Relaxed surfaces of HfSiGe (Cmcm)

Miller indices refer to the conventional cell with roughly a = 3.7 Å, b = 15.1 Å, c = 3.7 Å. A slab's termination, or an adsorbate's site, needn't be the most stable one. Unless it was free, the lattice is the bulk crystal's, which may come from another functional.

A (010) slab (2 Ge, 2 Hf and 2 Si atoms), relaxed in RPBE:
6
Lattice="3.7415 0 0 0 3.7694 0 0 0 20.6723" pbc="T T F"
Ge 0.935 0 7.605
Hf 2.806 1.885 8.229
Si 2.806 0 10.333
Si 0.935 1.885 10.339
Hf 0.935 0 12.443
Ge 2.806 1.885 13.067

A (010) slab with H added as an adsorbate (4 Ge, 1 H, 4 Hf and 4 Si atoms), relaxed in RPBE with the first 8 atoms held:
13
Lattice="3.7415 3.7694 0 -3.7415 3.7694 0 0 0 20.6723" pbc="T T F"
Ge -2.806 3.769 6.355
Ge 0.935 3.769 6.355
Hf -0.935 1.885 6.979
Hf -0.935 5.654 6.979
Si 0.935 1.885 9.089
Si -0.935 3.769 9.083
Si 2.806 3.769 9.083
Si 0.935 5.654 9.089
Hf -2.806 3.769 11.197
Hf 0.935 3.769 11.197
Ge -0.935 1.885 11.779
Ge -0.935 5.654 12.313
H -0.935 5.654 13.889

A (010) slab with H added as an adsorbate (4 Ge, 1 H, 4 Hf and 4 Si atoms), relaxed in RPBE with the first 8 atoms held:
13
Lattice="3.7415 3.7694 0 -3.7415 3.7694 0 0 0 20.6723" pbc="T T F"
Ge -2.806 3.769 6.355
Ge 0.935 3.769 6.355
Hf -0.935 1.885 6.979
Hf -0.935 5.654 6.979
Si 0.935 1.885 9.089
Si -0.935 3.769 9.083
Si 2.806 3.769 9.083
Si 0.935 5.654 9.089
Hf 0.891 3.725 11.156
Hf -2.852 3.72 11.266
Ge -0.979 1.837 11.771
Ge -0.938 5.652 11.992
H 0.091 6.677 12.996

A (010) slab (4 Ge, 4 Hf and 4 Si atoms), relaxed in RPBE with the first 8 atoms held:
12
Lattice="3.7415 3.7694 0 -3.7415 3.7694 0 0 0 20.6723" pbc="T T F"
Ge -2.806 3.769 6.355
Ge 0.935 3.769 6.355
Hf -0.935 1.885 6.979
Hf -0.935 5.654 6.979
Si 0.935 1.885 9.089
Si -0.935 3.769 9.083
Si 2.806 3.769 9.083
Si 0.935 5.654 9.089
Hf -2.806 3.769 11.194
Hf 0.935 3.769 11.194
Ge -0.935 1.885 11.817
Ge -0.935 5.654 11.833
